Relaxed crystal structures

LaCu5Ge3 (Cmcm), relaxed in r2SCAN:
{"group": "Cmcm", "cell": {"a": 3.92, "b": 12.319, "c": 11.983}, "sites": [["La", "4c", 0, 0.8326, 0.25], ["Cu", "4a", 0, 0, 0], ["Cu", "8f", 0, 0.5563, 0.1475], ["Cu", "8f", 0, 0.1903, 0.0586], ["Ge", "8f", 0, 0.383, 0.0494], ["Ge", "4c", 0, 0.1194, 0.25]]}

LaNi3Cu2Ge3 (Cmcm), relaxed in r2SCAN:
{"group": "Cmcm", "cell": {"a": 3.832, "b": 12.141, "c": 11.868}, "sites": [["La", "4c", 0, 0.8309, 0.25], ["Ni", "4a", 0, 0, 0], ["Ni", "8f", 0, 0.5512, 0.1453], ["Cu", "8f", 0, 0.1926, 0.0661], ["Ge", "8f", 0, 0.3857, 0.0441], ["Ge", "4c", 0, 0.1035, 0.25]]}

LaNi3Cu2As3 (Cmcm), relaxed in r2SCAN:
{"group": "Cmcm", "cell": {"a": 3.799, "b": 12.218, "c": 11.905}, "sites": [["La", "4c", 0, 0.8397, 0.25], ["Ni", "4a", 0, 0, 0], ["Ni", "8f", 0, 0.5605, 0.144], ["Cu", "8f", 0, 0.1945, 0.0626], ["As", "8f", 0, 0.3876, 0.0501], ["As", "4c", 0, 0.1137, 0.25]]}

LaCo3Cu2As3 (Cmcm), no spin, relaxed in r2SCAN:
{"group": "Cmcm", "cell": {"a": 3.762, "b": 12.065, "c": 11.972}, "sites": [["La", "4c", 0, 0.8423, 0.25], ["Co", "4a", 0, 0, 0], ["Co", "8f", 0, 0.5551, 0.1433], ["Cu", "8f", 0, 0.1961, 0.0697], ["As", "8f", 0, 0.389, 0.0459], ["As", "4c", 0, 0.1063, 0.25]]}

LaNi4Cu2Ge2 (Cmcm), relaxed in r2SCAN:
{"group": "Cmcm", "cell": {"a": 3.973, "b": 12.216, "c": 11.128}, "sites": [["La", "4c", 0, 0.8021, 0.25], ["Cu", "4a", 0, 0, 0], ["Ni", "8f", 0, 0.541, 0.1405], ["Ni", "8f", 0, 0.1873, 0.0601], ["Ge", "8f", 0, 0.3718, 0.0429], ["Cu", "4c", 0, 0.0845, 0.25]]}
